Relaxed structures from a DFT study of an adatom of Bi on free-standing monolayer 2H-MoS2

They can include metastable forms and reference structures, such as a clean host or a free molecule. Learned potentials proposed many of the starting structures, and made any amorphous part.

A slab (BiMo36S72, charge +2, net moment 1 μB), relaxed in r2SCAN+rVV10:
109
Lattice="19.0338 0 0 -9.5169 16.4837 0 0 0 19" pbc="T T F"
S 3.18 1.835 6.921
S 6.348 1.835 6.903
S 9.52 1.834 6.89
S 12.692 1.836 6.9
S 15.864 1.842 6.925
S -1.594 4.565 6.932
S 1.589 4.573 6.923
S 4.763 4.579 6.902
S 7.936 4.581 6.89
S 11.106 4.581 6.892
S 14.276 4.579 6.909
S -3.175 7.321 6.907
S -0.003 7.313 6.91
S 3.174 7.324 6.898
S 6.349 7.327 6.89
S 9.521 7.327 6.892
S 12.689 7.326 6.899
S -4.763 10.073 6.907
S -1.591 10.07 6.901
S 1.585 10.07 6.894
S 4.763 10.074 6.892
S 7.937 10.073 6.9
S 11.104 10.073 6.909
S -6.36 12.82 6.932
S -3.185 12.824 6.91
S -0.003 12.821 6.894
S 3.177 12.823 6.893
S 6.355 12.822 6.905
S 9.528 12.817 6.925
S -4.761 15.572 6.923
S -1.587 15.57 6.898
S 1.589 15.57 6.892
S 4.765 15.575 6.906
S 7.936 15.571 6.925
S -0.007 1.836 6.968
S -7.93 15.559 6.968
Mo 9.52 0.003 8.45
Mo 9.519 5.495 8.448
Mo 4.763 8.242 8.45
Mo 3.174 10.989 8.448
Mo 1.587 13.737 8.448
Mo 3.198 0.024 8.495
Mo 6.355 0.004 8.465
Mo 12.687 0.003 8.455
Mo 15.856 0.006 8.477
Mo 1.62 2.756 8.495
Mo 4.778 2.758 8.472
Mo 7.939 2.752 8.451
Mo 11.101 2.751 8.451
Mo 14.263 2.751 8.473
Mo 17.413 2.756 8.513
Mo 0 5.489 8.48
Mo 3.182 5.501 8.465
Mo 6.353 5.499 8.451
Mo 12.685 5.496 8.458
Mo 15.854 5.5 8.475
Mo -1.588 8.24 8.461
Mo 1.588 8.24 8.456
Mo 7.933 8.238 8.451
Mo 11.103 8.237 8.458
Mo 14.272 8.239 8.461
Mo -3.175 10.987 8.462
Mo 0 10.988 8.451
Mo 6.347 10.985 8.455
Mo 9.515 10.975 8.473
Mo 12.69 10.979 8.475
Mo -4.763 13.738 8.48
Mo -1.586 13.738 8.456
Mo 4.76 13.737 8.457
Mo 7.934 13.728 8.478
Mo 11.093 13.702 8.513
Mo 9.499 16.473 8.494
S 6.371 1.84 10.019
S 9.521 1.834 10.007
S 12.67 1.831 10.016
S 15.819 1.834 10.044
S 0.024 1.862 10.049
S 3.213 1.854 10.045
S -1.604 4.607 10.042
S 1.606 4.604 10.035
S 4.78 4.597 10.019
S 7.939 4.583 10.007
S 11.098 4.58 10.01
S 14.258 4.587 10.026
S -3.177 7.336 10.022
S 0.002 7.334 10.02
S 3.181 7.338 10.013
S 6.349 7.328 10.007
S 9.515 7.32 10.01
S 12.685 7.323 10.016
S -4.752 10.063 10.022
S -1.582 10.075 10.014
S 1.588 10.076 10.007
S 4.757 10.071 10.007
S 7.921 10.056 10.016
S 11.102 10.053 10.026
S -6.328 12.79 10.043
S -3.164 12.818 10.021
S 0.004 12.82 10.007
S 3.17 12.819 10.006
S 6.334 12.808 10.018
S 9.498 12.782 10.045
S 7.899 15.55 10.038
S -7.891 15.573 10.049
S -4.726 15.571 10.036
S -1.571 15.569 10.013
S 1.584 15.567 10.007
S 4.743 15.565 10.018
Bi 0.656 0.379 12.11

A slab (BiMo36S72, net moment 1 μB), relaxed in r2SCAN+rVV10:
109
Lattice="19.0338 0 0 -9.5169 16.4837 0 0 0 19" pbc="T T F"
S 0.003 1.839 6.709
S 3.173 1.832 6.718
S 6.346 1.831 6.717
S 9.517 1.831 6.716
S 12.689 1.832 6.714
S 15.86 1.844 6.698
S -1.585 4.579 6.719
S 1.587 4.582 6.717
S 4.759 4.579 6.716
S 7.931 4.579 6.716
S 11.104 4.58 6.715
S 14.276 4.583 6.716
S -3.171 7.327 6.719
S 0 7.326 6.72
S 3.172 7.326 6.718
S 6.345 7.326 6.715
S 9.518 7.326 6.715
S 12.691 7.327 6.717
S -4.757 10.073 6.719
S -1.586 10.073 6.721
S 1.585 10.073 6.719
S 4.756 10.071 6.715
S 7.932 10.072 6.712
S 11.107 10.071 6.715
S -6.343 12.821 6.718
S -3.172 12.82 6.72
S -0.001 12.82 6.719
S 3.171 12.82 6.716
S 6.336 12.81 6.7
S 9.529 12.812 6.696
S -7.922 15.567 6.71
S -4.755 15.567 6.717
S -1.586 15.567 6.718
S 1.583 15.567 6.715
S 4.746 15.566 6.703
S 7.934 15.571 6.722
Mo 15.84 0.022 8.249
Mo 7.938 13.705 8.242
Mo 0.022 0.014 8.267
Mo 6.346 0 8.274
Mo 9.517 0 8.273
Mo 12.687 -0.001 8.269
Mo 4.76 2.748 8.272
Mo 7.932 2.747 8.272
Mo 11.103 2.748 8.27
Mo 14.279 2.749 8.268
Mo 17.446 2.741 8.271
Mo 1.585 2.751 8.271
Mo -3.172 5.494 8.274
Mo 0.002 5.494 8.275
Mo 3.174 5.495 8.273
Mo 6.345 5.495 8.272
Mo 9.518 5.495 8.271
Mo 12.689 5.495 8.272
Mo -4.758 8.242 8.275
Mo -1.586 8.241 8.277
Mo 1.586 8.242 8.275
Mo 4.759 8.241 8.272
Mo 7.932 8.241 8.27
Mo 11.103 8.241 8.272
Mo -6.344 10.989 8.273
Mo -3.172 10.989 8.276
Mo 0.001 10.989 8.276
Mo 3.173 10.988 8.273
Mo 6.343 10.988 8.267
Mo 9.52 10.991 8.267
Mo -4.757 13.737 8.275
Mo -1.586 13.736 8.276
Mo 1.586 13.737 8.273
Mo 4.764 13.739 8.264
Mo 11.097 13.737 8.269
Mo -6.341 16.48 8.272
S 0.002 1.833 9.831
S 3.174 1.832 9.827
S 6.346 1.833 9.828
S 9.518 1.833 9.828
S 12.69 1.832 9.825
S 15.861 1.823 9.827
S -1.587 4.574 9.829
S 1.588 4.58 9.83
S 4.76 4.579 9.828
S 7.932 4.579 9.827
S 11.103 4.579 9.827
S 14.275 4.577 9.828
S -3.172 7.325 9.831
S 0.001 7.325 9.832
S 3.174 7.326 9.83
S 6.347 7.326 9.827
S 9.517 7.326 9.827
S 12.689 7.326 9.829
S -4.759 10.073 9.831
S -1.586 10.073 9.832
S 1.588 10.074 9.831
S 4.761 10.074 9.827
S 7.931 10.074 9.824
S 11.101 10.074 9.827
S -6.35 12.822 9.828
S -3.173 12.821 9.832
S 0.002 12.821 9.832
S 3.18 12.824 9.825
S 6.356 12.821 9.819
S 9.507 12.824 9.824
S -7.928 15.569 9.829
S -4.756 15.568 9.83
S -1.585 15.569 9.83
S 1.587 15.569 9.828
S 4.762 15.575 9.82
S 7.93 15.568 9.803
Bi 8.022 15.625 12.304

A slab (BiMo36S72, charge +1, net moment 2 μB), relaxed in r2SCAN+rVV10:
109
Lattice="19.0338 0 0 -9.5169 16.4837 0 0 0 19" pbc="T T F"
S 0.007 1.837 6.683
S 3.175 1.833 6.684
S 6.346 1.833 6.679
S 9.516 1.832 6.679
S 12.687 1.832 6.684
S 15.856 1.837 6.682
S -1.586 4.576 6.683
S 1.589 4.579 6.682
S 4.76 4.578 6.679
S 7.931 4.578 6.678
S 11.102 4.578 6.678
S 14.273 4.579 6.681
S -3.173 7.324 6.678
S 0.001 7.324 6.679
S 3.174 7.325 6.679
S 6.345 7.324 6.678
S 9.516 7.324 6.678
S 12.688 7.325 6.678
S -4.759 10.073 6.678
S -1.586 10.073 6.678
S 1.588 10.073 6.679
S 4.759 10.071 6.681
S 7.931 10.07 6.683
S 11.103 10.07 6.68
S -6.346 12.822 6.683
S -3.172 12.822 6.679
S 0.001 12.822 6.679
S 3.174 12.822 6.683
S 6.343 12.812 6.682
S 9.52 12.811 6.682
S -7.923 15.57 6.683
S -4.757 15.57 6.682
S -1.586 15.569 6.679
S 1.585 15.57 6.681
S 4.752 15.57 6.683
S 7.932 15.567 6.708
Mo 0.028 0.015 8.243
Mo 3.179 0.001 8.243
Mo 6.347 0.002 8.237
Mo 9.515 0.002 8.237
Mo 12.683 0.001 8.242
Mo 15.836 0.016 8.242
Mo -1.586 2.745 8.242
Mo 4.762 2.749 8.238
Mo 7.931 2.748 8.235
Mo 11.1 2.749 8.237
Mo 1.591 2.752 8.243
Mo 14.271 2.752 8.242
Mo -3.174 5.494 8.237
Mo 0.002 5.494 8.237
Mo 3.175 5.495 8.237
Mo 6.346 5.494 8.235
Mo 9.516 5.493 8.235
Mo 12.687 5.495 8.236
Mo -4.759 8.241 8.234
Mo -1.586 8.241 8.234
Mo 1.587 8.241 8.235
Mo 4.76 8.239 8.236
Mo 7.931 8.237 8.237
Mo 11.102 8.239 8.235
Mo -6.345 10.987 8.237
Mo -3.172 10.989 8.234
Mo 0.001 10.989 8.234
Mo 3.173 10.988 8.237
Mo 6.343 10.983 8.241
Mo 9.52 10.982 8.241
Mo -7.932 13.737 8.241
Mo -4.757 13.737 8.237
Mo -1.586 13.737 8.235
Mo 1.586 13.738 8.237
Mo 4.761 13.737 8.241
Mo 7.931 13.704 8.241
S 7.931 15.566 9.743
S 0.008 1.843 9.801
S 3.181 1.836 9.797
S 6.348 1.833 9.794
S 9.515 1.833 9.793
S 12.682 1.836 9.796
S 15.854 1.843 9.8
S -1.586 4.581 9.794
S 1.59 4.586 9.795
S 4.762 4.58 9.793
S 7.931 4.578 9.792
S 11.1 4.58 9.793
S 14.271 4.586 9.794
S -3.172 7.327 9.791
S 0 7.327 9.791
S 3.173 7.326 9.792
S 6.345 7.322 9.793
S 9.517 7.322 9.792
S 12.689 7.326 9.791
S -4.757 10.072 9.791
S -1.586 10.073 9.79
S 1.585 10.073 9.791
S 4.755 10.066 9.795
S 7.931 10.063 9.796
S 11.107 10.066 9.794
S -6.342 12.819 9.793
S -3.171 12.82 9.792
S -0.001 12.82 9.792
S 3.171 12.82 9.794
S 6.339 12.808 9.8
S 9.523 12.807 9.799
S -7.916 15.568 9.8
S -4.75 15.568 9.795
S -1.586 15.568 9.793
S 1.579 15.568 9.795
S 4.746 15.568 9.799
Bi 7.934 15.569 12.322

A slab (BiMo36S72, charge +1, net moment 2 μB), relaxed in HSE06:
109
Lattice="18.902 0 0 -9.451 16.3696 0 0 0 19" pbc="T T F"
S 0.005 1.821 6.683
S 3.152 1.819 6.678
S 6.301 1.82 6.67
S 9.451 1.82 6.671
S 12.6 1.819 6.678
S 15.746 1.821 6.682
S -1.575 4.543 6.678
S 1.578 4.547 6.674
S 4.727 4.547 6.67
S 7.876 4.547 6.669
S 11.025 4.547 6.671
S 14.174 4.547 6.674
S -3.151 7.274 6.67
S 0.001 7.274 6.67
S 3.152 7.275 6.67
S 6.302 7.274 6.671
S 9.45 7.274 6.671
S 12.6 7.275 6.67
S -4.727 10.004 6.67
S -1.575 10.004 6.669
S 1.577 10.004 6.671
S 4.727 10.002 6.675
S 7.876 10.002 6.678
S 11.025 10.002 6.674
S -6.304 12.734 6.678
S -3.151 12.733 6.67
S 0.002 12.733 6.67
S 3.154 12.734 6.678
S 6.301 12.726 6.683
S 9.451 12.726 6.683
S -7.871 15.463 6.683
S -4.725 15.462 6.674
S -1.575 15.461 6.67
S 1.575 15.462 6.675
S 4.721 15.463 6.683
S 7.876 15.46 6.713
Mo 0.025 0.014 8.238
Mo 3.158 0.001 8.229
Mo 6.303 0.002 8.22
Mo 9.449 0.002 8.22
Mo 12.594 0.001 8.229
Mo 15.727 0.015 8.238
Mo -1.575 2.727 8.231
Mo 1.58 2.734 8.229
Mo 4.729 2.73 8.221
Mo 7.876 2.729 8.218
Mo 11.023 2.73 8.222
Mo 14.172 2.734 8.229
Mo -3.152 5.457 8.222
Mo 0.002 5.457 8.222
Mo 3.153 5.457 8.22
Mo 6.302 5.456 8.218
Mo 9.45 5.456 8.218
Mo 12.599 5.457 8.22
Mo -4.726 8.184 8.218
Mo -1.575 8.184 8.217
Mo 1.576 8.184 8.218
Mo 4.726 8.182 8.22
Mo 7.876 8.181 8.222
Mo 11.026 8.182 8.22
Mo -6.301 10.911 8.222
Mo -3.15 10.913 8.217
Mo 0.001 10.913 8.217
Mo 3.151 10.911 8.222
Mo 6.298 10.906 8.229
Mo 9.454 10.906 8.229
Mo -7.877 13.642 8.231
Mo -4.724 13.642 8.222
Mo -1.575 13.642 8.218
Mo 1.574 13.642 8.222
Mo 4.727 13.642 8.231
Mo 7.876 13.612 8.238
S 7.876 15.46 9.741
S 0.009 1.835 9.781
S 3.161 1.825 9.774
S 6.304 1.82 9.768
S 9.447 1.82 9.768
S 12.591 1.825 9.774
S 15.742 1.835 9.781
S 4.729 4.549 9.768
S 7.876 4.547 9.767
S 11.023 4.549 9.768
S -1.575 4.554 9.772
S 1.58 4.556 9.771
S 14.172 4.556 9.772
S -3.15 7.278 9.767
S 0 7.278 9.767
S 3.15 7.275 9.767
S 6.301 7.271 9.768
S 9.452 7.271 9.768
S 12.602 7.275 9.767
S -4.723 10.002 9.767
S -1.575 10.004 9.765
S 1.573 10.002 9.767
S 4.72 9.995 9.772
S 7.876 9.992 9.774
S 11.032 9.995 9.772
S -6.295 12.729 9.771
S -3.148 12.731 9.767
S -0.002 12.731 9.767
S 3.145 12.729 9.772
S 6.291 12.716 9.782
S 9.461 12.716 9.781
S -7.857 15.46 9.781
S -4.715 15.46 9.771
S -1.575 15.46 9.767
S 1.565 15.46 9.772
S 4.707 15.46 9.781
Bi 7.879 15.46 12.331

A slab (BiMo36S72, net moment 1 μB), relaxed in HSE06:
109
Lattice="18.902 0 0 -9.451 16.3696 0 0 0 19" pbc="T T F"
S 0.002 1.823 6.705
S 3.149 1.818 6.707
S 6.301 1.818 6.703
S 9.452 1.818 6.702
S 12.603 1.818 6.704
S 15.751 1.827 6.696
S -1.574 4.544 6.709
S 1.575 4.548 6.705
S 4.725 4.547 6.702
S 7.876 4.547 6.701
S 11.027 4.547 6.701
S 14.178 4.548 6.704
S -3.149 7.275 6.705
S 0 7.274 6.705
S 3.15 7.275 6.704
S 6.301 7.276 6.701
S 9.452 7.276 6.701
S 12.602 7.276 6.703
S -4.725 10.004 6.705
S -1.575 10.003 6.705
S 1.575 10.004 6.705
S 4.724 10.003 6.703
S 7.877 10.005 6.703
S 11.028 10.003 6.704
S -6.302 12.734 6.708
S -3.151 12.732 6.706
S 0 12.732 6.705
S 3.152 12.733 6.706
S 6.294 12.725 6.696
S 9.46 12.726 6.693
S -7.871 15.46 6.706
S -4.724 15.459 6.706
S -1.575 15.459 6.704
S 1.574 15.459 6.704
S 4.717 15.458 6.7
S 7.88 15.464 6.721
Mo 15.733 0.019 8.243
Mo 7.876 2.728 8.249
Mo 11.026 2.729 8.249
Mo 6.301 5.457 8.249
Mo 9.452 5.457 8.248
Mo 7.877 8.184 8.249
Mo 7.881 13.614 8.236
Mo 0.019 0.013 8.26
Mo 6.302 0 8.252
Mo 9.451 0 8.251
Mo 12.599 -0.001 8.252
Mo 1.574 2.732 8.255
Mo 4.727 2.729 8.251
Mo 14.18 2.73 8.252
Mo 17.325 2.723 8.257
Mo -3.151 5.456 8.253
Mo 0.001 5.456 8.254
Mo 3.151 5.457 8.251
Mo 12.601 5.457 8.25
Mo -4.725 8.185 8.252
Mo -1.575 8.184 8.253
Mo 1.575 8.185 8.252
Mo 4.726 8.184 8.25
Mo 11.026 8.184 8.25
Mo -6.3 10.913 8.253
Mo -3.15 10.913 8.253
Mo 0 10.913 8.253
Mo 3.151 10.912 8.252
Mo 6.299 10.912 8.251
Mo 9.453 10.915 8.251
Mo -4.725 13.642 8.255
Mo -1.575 13.641 8.253
Mo 1.575 13.642 8.253
Mo 4.73 13.643 8.251
Mo 11.021 13.642 8.256
Mo -6.297 16.367 8.255
S 0.003 1.824 9.809
S 3.153 1.821 9.801
S 6.302 1.82 9.798
S 9.451 1.82 9.798
S 12.6 1.82 9.799
S 15.75 1.814 9.805
S -1.576 4.546 9.802
S 4.728 4.548 9.798
S 7.877 4.548 9.796
S 11.026 4.548 9.797
S 14.176 4.548 9.8
S 1.578 4.551 9.802
S -3.15 7.275 9.8
S 0 7.276 9.801
S 3.152 7.276 9.799
S 6.302 7.275 9.797
S 9.451 7.275 9.797
S 12.601 7.275 9.798
S -4.725 10.003 9.8
S -1.575 10.003 9.8
S 1.576 10.003 9.8
S 4.726 10.002 9.799
S 7.876 10.002 9.798
S 11.026 10.003 9.799
S -6.303 12.731 9.802
S -3.15 12.731 9.801
S 0 12.731 9.801
S 3.154 12.733 9.798
S 6.309 12.73 9.798
S 9.443 12.733 9.803
S -7.869 15.46 9.808
S -4.721 15.46 9.803
S -1.574 15.461 9.8
S 1.573 15.461 9.8
S 4.725 15.466 9.8
S 7.874 15.46 9.793
Bi 7.933 15.509 12.307

A slab (BiMo36S72, charge +2, net moment 1 μB), relaxed in HSE06:
109
Lattice="18.902 0 0 -9.451 16.3696 0 0 0 19" pbc="T T F"
S 6.298 1.817 6.64
S 9.451 1.823 6.64
S 12.605 1.818 6.649
S -1.572 4.539 6.65
S 1.574 4.542 6.645
S 4.726 4.549 6.64
S 7.879 4.546 6.638
S 11.024 4.544 6.64
S 14.175 4.547 6.647
S -3.153 7.27 6.64
S 0 7.275 6.641
S 3.155 7.273 6.639
S 6.3 7.273 6.64
S 9.45 7.278 6.64
S 12.604 7.274 6.64
S -4.728 10.008 6.64
S -1.572 10.002 6.638
S 1.576 10.002 6.64
S 4.728 10.007 6.644
S 7.879 10.004 6.65
S 11.021 10.002 6.646
S -3.155 12.732 6.64
S 0.002 12.737 6.639
S 3.159 12.734 6.648
S -4.728 15.465 6.645
S -1.572 15.46 6.639
S 1.575 15.461 6.645
S 0.003 1.819 6.661
S 3.152 1.817 6.651
S 15.747 1.815 6.66
S -6.304 12.735 6.651
S 6.303 12.729 6.66
S 9.448 12.733 6.659
S -7.878 15.462 6.66
S 4.726 15.467 6.659
S 7.879 15.46 6.696
Mo 0.024 0.015 8.222
Mo 3.153 -0.001 8.204
Mo 6.306 -0.001 8.191
Mo 9.449 0.006 8.19
Mo 12.593 0.001 8.203
Mo 15.732 0.011 8.221
Mo 1.583 2.732 8.204
Mo 4.73 2.734 8.193
Mo 7.872 2.727 8.189
Mo 11.028 2.727 8.193
Mo 14.173 2.735 8.204
Mo 17.323 2.726 8.208
Mo -3.147 5.455 8.194
Mo 0.002 5.46 8.194
Mo 3.148 5.455 8.191
Mo 6.306 5.453 8.189
Mo 9.451 5.461 8.189
Mo 12.595 5.456 8.191
Mo -4.725 8.189 8.189
Mo -1.58 8.182 8.188
Mo 1.581 8.181 8.188
Mo 4.726 8.188 8.19
Mo 7.873 8.18 8.193
Mo 11.03 8.18 8.191
Mo -3.146 10.91 8.188
Mo 0 10.919 8.187
Mo 3.148 10.911 8.193
Mo 6.301 10.904 8.203
Mo 9.454 10.912 8.203
Mo 12.598 10.909 8.194
Mo -7.875 13.641 8.208
Mo -4.723 13.647 8.194
Mo -1.579 13.64 8.188
Mo 1.578 13.639 8.193
Mo 4.726 13.646 8.207
Mo 7.875 13.614 8.221
S 3.164 1.824 9.749
S 6.303 1.818 9.741
S 9.447 1.823 9.74
S 12.594 1.824 9.75
S 7.879 4.546 9.738
S 11.021 4.548 9.74
S -1.572 4.554 9.747
S 1.578 4.555 9.746
S 4.729 4.553 9.74
S 14.172 4.559 9.744
S -3.153 7.277 9.74
S 0 7.282 9.738
S 3.154 7.275 9.739
S 6.298 7.27 9.739
S 9.452 7.274 9.74
S 12.605 7.275 9.739
S -4.723 10.005 9.739
S -1.572 10.003 9.736
S 1.571 10 9.737
S 4.719 9.998 9.745
S 7.879 9.99 9.748
S 11.03 9.992 9.745
S -6.29 12.727 9.746
S -3.149 12.728 9.739
S -0.003 12.734 9.738
S 3.146 12.727 9.746
S -4.714 15.462 9.746
S -1.572 15.458 9.739
S 1.563 15.457 9.743
S 7.878 15.459 9.741
S 0.009 1.839 9.76
S 15.74 1.835 9.761
S 6.288 12.713 9.759
S 9.462 12.717 9.761
S -7.857 15.458 9.762
S 4.705 15.462 9.759
Bi 7.881 15.443 12.362

A slab (BiMo36S72, charge -1), relaxed in r2SCAN+rVV10:
109
Lattice="19.0338 0 0 -9.5169 16.4837 0 0 0 19" pbc="T T F"
S 0.002 1.85 6.719
S 3.17 1.831 6.744
S 6.345 1.83 6.75
S 12.692 1.83 6.746
S 15.861 1.849 6.719
S 1.585 4.584 6.748
S 4.757 4.58 6.749
S 14.277 4.584 6.748
S 6.343 7.326 6.749
S 9.518 7.326 6.749
S 4.753 10.072 6.748
S 7.931 10.076 6.744
S 11.108 10.072 6.748
S 6.329 12.81 6.718
S 9.532 12.81 6.717
S -7.914 15.56 6.718
S -4.754 15.564 6.748
S 1.583 15.564 6.749
S 4.743 15.56 6.72
S 7.93 15.568 6.734
S 9.517 1.829 6.75
S -1.586 4.58 6.751
S 7.931 4.578 6.751
S 11.105 4.579 6.75
S -3.171 7.328 6.756
S -0.002 7.328 6.756
S 3.17 7.328 6.754
S 12.692 7.327 6.754
S -4.756 10.073 6.756
S -1.586 10.073 6.759
S 1.584 10.074 6.756
S -6.342 12.82 6.75
S -3.17 12.818 6.756
S 0 12.818 6.757
S 3.171 12.821 6.752
S -1.586 15.565 6.755
Mo 0.03 0.017 8.259
Mo 6.343 -0.001 8.307
Mo 9.518 -0.001 8.307
Mo 15.833 0.017 8.26
Mo 1.578 2.748 8.295
Mo 4.757 2.746 8.302
Mo 7.931 2.746 8.306
Mo 11.104 2.746 8.303
Mo 14.285 2.747 8.296
Mo 17.448 2.733 8.293
Mo -3.173 5.495 8.307
Mo 0 5.495 8.307
Mo 3.171 5.494 8.306
Mo 6.344 5.495 8.305
Mo 9.518 5.494 8.305
Mo 12.69 5.494 8.307
Mo -4.757 8.242 8.312
Mo -1.586 8.242 8.314
Mo 1.585 8.243 8.312
Mo 4.759 8.243 8.306
Mo 7.93 8.243 8.302
Mo 11.103 8.243 8.306
Mo -6.345 10.989 8.307
Mo -3.172 10.989 8.314
Mo 0 10.989 8.314
Mo 3.172 10.989 8.308
Mo 6.34 10.997 8.295
Mo 9.521 10.996 8.294
Mo -4.758 13.736 8.307
Mo -1.586 13.734 8.312
Mo 1.586 13.737 8.308
Mo 4.772 13.744 8.294
Mo 7.931 13.702 8.259
Mo 11.091 13.744 8.291
Mo -6.348 16.477 8.295
Mo 3.177 16.476 8.297
S -0.002 1.808 9.853
S 3.165 1.827 9.853
S 6.341 1.831 9.861
S 9.52 1.831 9.861
S 12.697 1.827 9.854
S 15.865 1.808 9.853
S -1.586 4.564 9.857
S 1.583 4.573 9.86
S 4.757 4.576 9.86
S 7.931 4.578 9.861
S 11.104 4.576 9.861
S 14.278 4.572 9.861
S -3.173 7.323 9.868
S 0 7.323 9.868
S 3.174 7.325 9.863
S 6.346 7.328 9.86
S 9.515 7.328 9.86
S 12.687 7.326 9.863
S -4.761 10.075 9.868
S -1.586 10.073 9.87
S 1.589 10.075 9.868
S 4.763 10.079 9.86
S 7.931 10.082 9.853
S 11.098 10.079 9.859
S -6.358 12.829 9.856
S -3.175 12.822 9.868
S 0.003 12.822 9.869
S 3.186 12.829 9.857
S 6.365 12.835 9.853
S 9.498 12.834 9.851
S -7.952 15.577 9.852
S -4.766 15.568 9.86
S -1.586 15.569 9.864
S 1.594 15.569 9.862
S 4.782 15.577 9.853
S 7.933 15.566 9.86
Bi 7.963 15.568 12.283

A slab (BiMo36S72, charge -1, net moment 2 μB), relaxed in r2SCAN+rVV10:
109
Lattice="19.0338 0 0 -9.5169 16.4837 0 0 0 19" pbc="T T F"
S 12.688 1.83 6.448
S 15.863 1.832 6.45
S 11.104 4.579 6.449
S 14.275 4.581 6.449
S 9.516 7.326 6.45
S 12.69 7.326 6.45
S 7.931 10.072 6.45
S 6.344 12.819 6.449
S 9.518 12.82 6.449
S 0 1.832 6.451
S 3.174 1.83 6.45
S 6.346 1.831 6.451
S 9.515 1.831 6.45
S -1.585 4.577 6.453
S 1.588 4.581 6.451
S 4.758 4.579 6.451
S 7.931 4.577 6.45
S -3.17 7.326 6.453
S -0.001 7.326 6.454
S 3.172 7.325 6.452
S 6.345 7.326 6.451
S -4.758 10.074 6.452
S -1.586 10.072 6.454
S 1.587 10.073 6.453
S 4.757 10.073 6.451
S 11.105 10.074 6.45
S -6.344 12.82 6.452
S -3.171 12.821 6.453
S -0.001 12.82 6.453
S 3.172 12.819 6.452
S -7.93 15.569 6.453
S -4.759 15.568 6.453
S -1.586 15.566 6.452
S 1.587 15.568 6.452
S 4.759 15.568 6.451
S 7.931 15.567 6.45
Mo 0 0 8.006
Mo 3.172 0.001 8.006
Mo 6.345 0 8.006
Mo 9.517 0 8.005
Mo 12.69 0.001 8.004
Mo 15.862 0 8.005
Mo -1.586 2.746 8.006
Mo 1.589 2.749 8.001
Mo 4.76 2.747 8.005
Mo 7.931 2.747 8.004
Mo 11.103 2.747 8.002
Mo 14.273 2.748 7.999
Mo -3.173 5.493 8.005
Mo 0.001 5.493 8.007
Mo 3.173 5.495 8.005
Mo 6.345 5.494 8.004
Mo 9.517 5.494 8.003
Mo 12.689 5.495 8.003
Mo -4.758 8.241 8.005
Mo -1.586 8.241 8.007
Mo 1.587 8.241 8.007
Mo 4.759 8.242 8.005
Mo 7.931 8.241 8.003
Mo 11.103 8.242 8.003
Mo -6.344 10.989 8.005
Mo -3.172 10.989 8.007
Mo 0 10.989 8.007
Mo 3.173 10.989 8.006
Mo 6.345 10.988 8.003
Mo 9.518 10.988 8.003
Mo -7.931 13.736 8.005
Mo -4.758 13.736 8.006
Mo -1.586 13.736 8.006
Mo 1.587 13.736 8.006
Mo 4.76 13.736 8.004
Mo 7.931 13.733 7.999
S 0.002 1.833 9.557
S 3.174 1.832 9.559
S 6.346 1.832 9.558
S 9.517 1.832 9.557
S 12.689 1.832 9.556
S 15.859 1.833 9.556
S -1.586 4.577 9.561
S 1.589 4.579 9.559
S 4.759 4.579 9.558
S 7.932 4.578 9.557
S 11.104 4.579 9.556
S 14.273 4.578 9.557
S -3.172 7.325 9.559
S 0 7.325 9.56
S 3.174 7.325 9.559
S 6.346 7.326 9.558
S 9.516 7.326 9.557
S 12.689 7.324 9.557
S -4.76 10.073 9.559
S -1.586 10.072 9.56
S 1.588 10.073 9.56
S 4.759 10.073 9.558
S 7.931 10.072 9.556
S 11.104 10.073 9.557
S -6.345 12.819 9.559
S -3.171 12.821 9.56
S 0 12.821 9.56
S 3.174 12.82 9.558
S 6.346 12.819 9.557
S 9.515 12.819 9.557
S -7.93 15.568 9.561
S -4.759 15.569 9.559
S -1.585 15.567 9.559
S 1.588 15.569 9.558
S 4.758 15.568 9.559
S 7.931 15.563 9.556
Bi 17.447 0.916 12.552
